Monoclinic Sc5Sb2P2Se from first principles

This crystal was modelled from Sc5As4Se (I4/m; itself a constructed crystal) by replacing As by Sb, then replacing 50% of the Sb by P in an ordered pattern.

How was it computed?
We optimised the atoms and lattice with plane-wave r2SCAN in VASP, keeping the symmetry. For comparison we relaxed it with PBEsol (VASP).

Computing times, on virtual CPUs of a shared Intel Xeon server
Method | k-points | One run
r2SCAN (VASP) | 6×6×6 | not given
r2SCAN (GPAW) | 6×6×6 | 49 min on 8 CPUs
PBEsol (VASP) | 6×6×6 | not given
MS0 (VASP) | 6×6×6 | not given
One run is the wall time to compute the 10-atom cell from scratch, at fixed geometry with those k-points, plus any analysis of its bands, orbitals and charges, which differs between methods.

The formation energy's elemental references include orthorhombic P. The density of states is a broadened average over interpolated bands, and can be 20% or more from the value at the Fermi level itself.

Where are the atoms?
The crystal is monoclinic (C2/m). Its primitive cell in JSON:
{"lattice_angstrom": [[-4.4251, -2.8086, 4.3963], [4.4251, -2.8086, -4.3963], [4.4198, 2.8086, 4.3909]], "species": ["Sc", "Sc", "Sc", "Sc", "Sc", "Sb", "Sb", "P", "P", "Se"], "fractional": [[0.0, 0.0, 0.0], [0.2108, 0.3829, 0.5936], [0.7892, 0.6171, 0.4064], [0.5862, 0.1813, 0.7676], [0.4138, 0.8187, 0.2324], [0.1061, 0.6961, 0.8022], [0.8939, 0.3039, 0.1978], [0.2948, 0.0979, 0.3926], [0.7052, 0.9021, 0.6074], [0.5, 0.5, 0.0]]}

What does the calculation predict?
Property | r2SCAN | PBEsol
Formation energy (eV/atom) | −1.473 | −1.323
Volume per atom (Å³) | 21.83 | 20.96
Density of states within 0.4 eV of E_F (states/eV per atom) | 0.26 | 0.27

It has no band gap in r2SCAN, and the states at the Fermi level are mainly Sc d.

What is known of its stability?
At 0 K, the machine-learned potential PET-OMat-S finds no imaginary vibration in a supercell of 80 atoms. Its r2SCAN energy of mixing from Sc5Sb4Se and Sc5P4Se in the I4/m structure is +51 meV/atom.